Relaxed surfaces of Ti2GaBe3 (P63/mmc)

Miller indices refer to the conventional cell with roughly a = 4.7 Å, c = 7.6 Å. A slab's termination, or an adsorbate's site, needn't be the most stable one. Unless it was free, the lattice is the bulk crystal's, which may come from another functional.

A (20-21) slab (72 Be, 24 Ga and 48 Ti atoms, net moment 56.7 μB), relaxed in r2SCAN:
144
Lattice="9.3766 0 0 2.3442 15.7258 0 0 0 26.4676" pbc="T T F"
Ga 9.376 3.609 7.456
Ti 2.368 0.114 7.89
Ti 7.009 0.112 7.888
Ti 2.345 11.977 8.191
Ti 7.032 11.961 8.194
Be 4.691 1.389 8.322
Be 9.374 1.43 8.276
Ga 4.688 7.33 8.298
Ga 9.376 7.317 8.274
Be 3.47 9.282 8.369
Be 5.904 9.283 8.367
Be 8.16 9.278 8.357
Be 10.594 9.277 8.358
Ti 2.37 2.817 8.54
Ti 7.007 2.816 8.54
Be 4.685 13.295 8.514
Be 9.38 13.293 8.514
Be 1.201 5.274 8.582
Be 8.175 5.274 8.584
Be 3.54 5.302 8.667
Be 5.838 5.302 8.667
Ti 7.031 14.54 8.911
Ti 2.345 14.551 8.908
Ga 4.687 11.068 9.197
Ga 9.378 11.063 9.195
Ti 2.338 7.431 9.712
Ti 7.038 7.431 9.713
Be 1.119 0.983 10.081
Be 3.578 0.978 10.109
Be 5.803 0.977 10.11
Be 8.253 0.982 10.082
Ti 4.688 3.431 10.052
Ti 9.377 3.416 10.144
Be 4.688 8.8 10.234
Be 9.377 8.797 10.231
Be 2.344 4.816 10.361
Be 7.032 4.815 10.363
Ti 2.34 10.191 10.428
Ti 7.037 10.189 10.43
Ga 4.686 14.709 10.351
Ga 9.38 14.705 10.351
Be 3.442 12.661 10.496
Be 5.934 12.659 10.496
Be 8.132 12.659 10.494
Be 10.622 12.66 10.495
Ti 4.688 6.136 10.822
Ti 9.377 6.126 10.8
Ga 2.352 2.628 11.275
Ga 7.025 2.63 11.276
Ti 2.345 14.824 11.753
Ti 7.031 14.823 11.76
Be 3.587 8.321 12.047
Be 5.789 8.32 12.047
Be 8.277 8.317 12.045
Be 10.477 8.318 12.044
Ti 4.689 10.799 12.055
Ti 9.376 10.796 12.055
Be 2.35 0.419 12.198
Be 7.025 0.417 12.189
Ga 2.343 6.299 12.238
Ga 7.034 6.296 12.24
Be 2.343 12.158 12.334
Be 7.034 12.158 12.333
Be 3.597 4.269 12.446
Be 5.775 4.268 12.447
Ti 4.688 1.782 12.465
Ti 9.378 1.791 12.46
Be 1.099 4.273 12.457
Be 8.284 4.273 12.458
Ti 4.688 13.481 12.783
Ti 9.377 13.483 12.788
Ga 2.344 9.96 13.234
Ga 7.032 9.959 13.234
Ti 4.689 6.439 13.684
Ti 9.376 6.436 13.68
Ti 2.345 2.412 14.002
Ti 7.032 2.403 14.007
Be 8.278 15.647 14.011
Be 10.469 15.647 14.009
Be 3.602 15.651 14.02
Be 5.78 15.651 14.021
Be 2.343 7.761 14.134
Be 7.034 7.762 14.133
Ga 2.343 13.623 14.228
Ga 7.033 13.621 14.23
Be 4.682 3.775 14.27
Be 9.384 3.777 14.279
Ti 4.688 9.121 14.412
Ti 9.377 9.124 14.413
Be 3.588 11.6 14.42
Be 5.79 11.599 14.421
Be 8.276 11.601 14.423
Be 10.476 11.603 14.423
Ti 2.345 5.097 14.707
Ti 7.032 5.096 14.715
Ga 4.681 1.565 15.193
Ga 9.384 1.564 15.192
Ti 4.689 13.784 15.646
Ti 9.376 13.794 15.668
Be 1.245 7.26 15.973
Be 3.442 7.26 15.972
Be 5.934 7.259 15.972
Be 8.131 7.259 15.973
Ti 2.34 9.73 16.037
Ti 7.036 9.729 16.039
Ga 4.691 5.211 16.117
Ga 9.374 5.215 16.117
Be 2.344 15.105 16.105
Be 7.033 15.104 16.107
Be 4.689 11.119 16.233
Be 9.376 11.123 16.236
Ti 7.032 0.778 16.324
Ti 2.344 0.763 16.415
Be 1.23 3.217 16.357
Be 3.454 3.216 16.359
Be 5.913 3.21 16.386
Be 8.156 3.211 16.385
Ti 2.338 12.488 16.755
Ti 7.039 12.489 16.756
Ga 4.69 8.851 17.27
Ga 9.375 8.856 17.273
Ti 2.345 5.38 17.556
Ti 7.032 5.368 17.559
Be 3.539 14.617 17.8
Be 5.837 14.617 17.801
Ti 4.663 1.377 17.927
Ti 9.403 1.378 17.928
Be 8.176 14.645 17.886
Be 10.578 14.645 17.884
Be 4.692 6.625 17.953
Be 9.373 6.626 17.954
Be 2.342 2.805 18.145
Be 3.472 10.636 18.1
Be 5.906 10.638 18.099
Be 8.159 10.643 18.109
Be 10.593 10.641 18.111
Be 7.035 2.763 18.192
Ga 4.688 12.589 18.17
Ga 9.377 12.603 18.194
Ti 7.031 7.942 18.277
Ti 2.345 7.959 18.274
Ti 4.664 4.08 18.577
Ti 9.4 4.082 18.58
Ga 7.033 0.585 19.011

A (20-23) slab (84 Be, 28 Ga and 56 Ti atoms, net moment 67.4 μB), relaxed in r2SCAN:
168
Lattice="9.3766 0 0 2.3442 19.4726 0 0 0 25.9142" pbc="T T F"
Ga 9.377 3.033 7.398
Be 9.377 0.816 7.581
Be 9.375 5.306 7.656
Be 3.559 15.002 7.791
Be 5.812 14.999 7.79
Be 8.254 14.999 7.788
Be 10.504 15.002 7.789
Ti 9.376 7.914 8.064
Ti 4.688 8.085 8.092
Ti 2.38 1.77 8.221
Ti 6.997 1.77 8.221
Ga 4.69 16.987 8.162
Ga 9.375 16.988 8.159
Ti 4.685 12.666 8.311
Ti 9.38 12.674 8.309
Ti 2.328 6.412 8.459
Ti 7.049 6.412 8.459
Be 3.493 18.903 8.842
Be 10.572 18.904 8.842
Ga 2.342 11.34 8.882
Ga 7.035 11.341 8.882
Be 5.919 18.834 8.941
Be 8.146 18.835 8.94
Be 2.328 8.985 8.963
Be 7.048 8.987 8.963
Be 7.032 13.747 9.049
Be 2.345 13.748 9.053
Be 1.285 3.98 9.171
Be 8.092 3.98 9.171
Be 3.525 3.928 9.28
Be 5.852 3.929 9.28
Ti 2.343 16.51 9.477
Ti 7.033 16.497 9.494
Ga 4.688 5.913 9.696
Ti 4.689 1.665 9.838
Ti 9.377 1.666 9.827
Ti 4.689 10.178 9.778
Ti 9.376 10.186 9.759
Ga 9.376 5.901 9.855
Ti 4.685 14.763 10.016
Ti 9.379 14.762 10.017
Be 1.231 7.85 10.437
Be 3.463 7.84 10.432
Be 5.914 7.84 10.431
Be 8.145 7.85 10.437
Be 4.679 17.526 10.499
Be 9.386 17.526 10.498
Ga 2.343 0.447 10.609
Ga 7.034 0.447 10.609
Be 2.341 2.803 10.656
Be 7.036 2.803 10.656
Be 3.581 12.441 10.72
Be 5.793 12.44 10.72
Be 8.271 12.441 10.722
Be 10.484 12.442 10.722
Ti 2.357 5.469 11.122
Ti 7.02 5.469 11.122
Ti 2.344 18.634 11.31
Ti 7.033 18.64 11.309
Ti 2.342 10.125 11.425
Ti 7.034 10.124 11.426
Ga 2.344 14.397 11.378
Ga 7.032 14.394 11.375
Ti 4.688 3.85 11.622
Ti 9.377 3.835 11.612
Be 3.59 16.324 11.97
Be 5.79 16.317 11.978
Be 8.275 16.318 11.979
Be 10.476 16.324 11.971
Be 4.688 6.514 12.089
Be 9.377 6.509 12.118
Ga 4.688 8.893 12.193
Ga 9.376 8.896 12.183
Be 4.688 11.268 12.229
Be 9.377 11.267 12.226
Be 1.092 1.449 12.338
Be 8.285 1.449 12.338
Be 3.598 1.458 12.339
Be 5.778 1.458 12.339
Ti 4.689 13.955 12.755
Ti 9.376 13.955 12.755
Ti 2.346 7.656 12.915
Ti 7.031 7.656 12.916
Ga 2.344 3.387 12.957
Ga 7.032 3.387 12.957
Ti 4.686 18.59 12.999
Ti 9.378 18.591 12.998
Ti 2.344 12.292 13.159
Ti 7.033 12.291 13.159
Be 1.09 5.316 13.575
Be 3.596 5.325 13.576
Be 5.78 5.325 13.576
Be 8.287 5.315 13.575
Be 2.345 14.978 13.685
Be 7.032 14.979 13.688
Ga 2.344 17.353 13.721
Ga 7.033 17.351 13.731
Be 4.688 0.265 13.796
Be 9.377 0.26 13.825
Be 1.243 9.929 13.936
Be 3.443 9.923 13.944
Be 5.934 9.922 13.943
Be 8.134 9.929 13.936
Ti 4.688 2.939 14.303
Ti 9.377 2.924 14.292
Ga 4.688 11.85 14.536
Ga 9.377 11.852 14.539
Ti 4.69 16.121 14.489
Ti 9.375 16.122 14.489
Ti 4.688 7.613 14.604
Ti 9.376 7.607 14.605
Ti 2.332 1.305 14.792
Ti 7.045 1.305 14.792
Be 3.452 13.806 15.194
Be 5.925 13.804 15.192
Be 8.138 13.805 15.192
Be 10.616 13.807 15.194
Be 2.347 3.971 15.258
Be 7.029 3.971 15.258
Ga 2.345 6.327 15.305
Ga 7.031 6.326 15.305
Be 2.353 8.72 15.415
Be 7.023 8.72 15.416
Be 3.569 18.406 15.483
Be 5.801 18.397 15.477
Be 8.264 18.397 15.477
Be 10.496 18.406 15.483
Ti 2.347 11.483 15.898
Ti 7.03 11.485 15.897
Ga 4.688 0.873 16.059
Ti 4.688 5.108 16.087
Ti 9.376 5.108 16.076
Ti 2.344 16.068 16.136
Ga 9.377 0.861 16.218
Ti 7.033 16.06 16.155
Ti 4.689 9.736 16.437
Ti 9.376 9.75 16.42
Be 1.163 2.846 16.634
Be 8.213 2.845 16.634
Be 3.404 2.794 16.743
Be 5.973 2.793 16.743
Be 4.688 12.499 16.861
Be 9.377 12.5 16.866
Be 1.113 7.413 16.973
Be 8.263 7.412 16.974
Ga 4.691 14.907 17.032
Ga 9.374 14.905 17.032
Be 4.704 17.261 16.951
Be 9.361 17.26 16.951
Be 3.539 7.343 17.072
Be 5.837 7.343 17.073
Ti 2.36 0.362 17.455
Ti 7.016 0.362 17.455
Ti 2.347 13.58 17.603
Ti 7.029 13.573 17.605
Ti 2.309 5.004 17.693
Ti 7.068 5.004 17.693
Ga 2.342 9.259 17.753
Ga 7.034 9.258 17.755
Ti 2.344 18.161 17.823
Ti 7.033 18.332 17.85
Be 3.473 11.245 18.123
Be 5.905 11.244 18.125
Be 8.155 11.248 18.126
Be 10.597 11.248 18.124
Be 4.689 1.468 18.258
Be 4.688 5.958 18.333
Ga 4.688 3.741 18.516
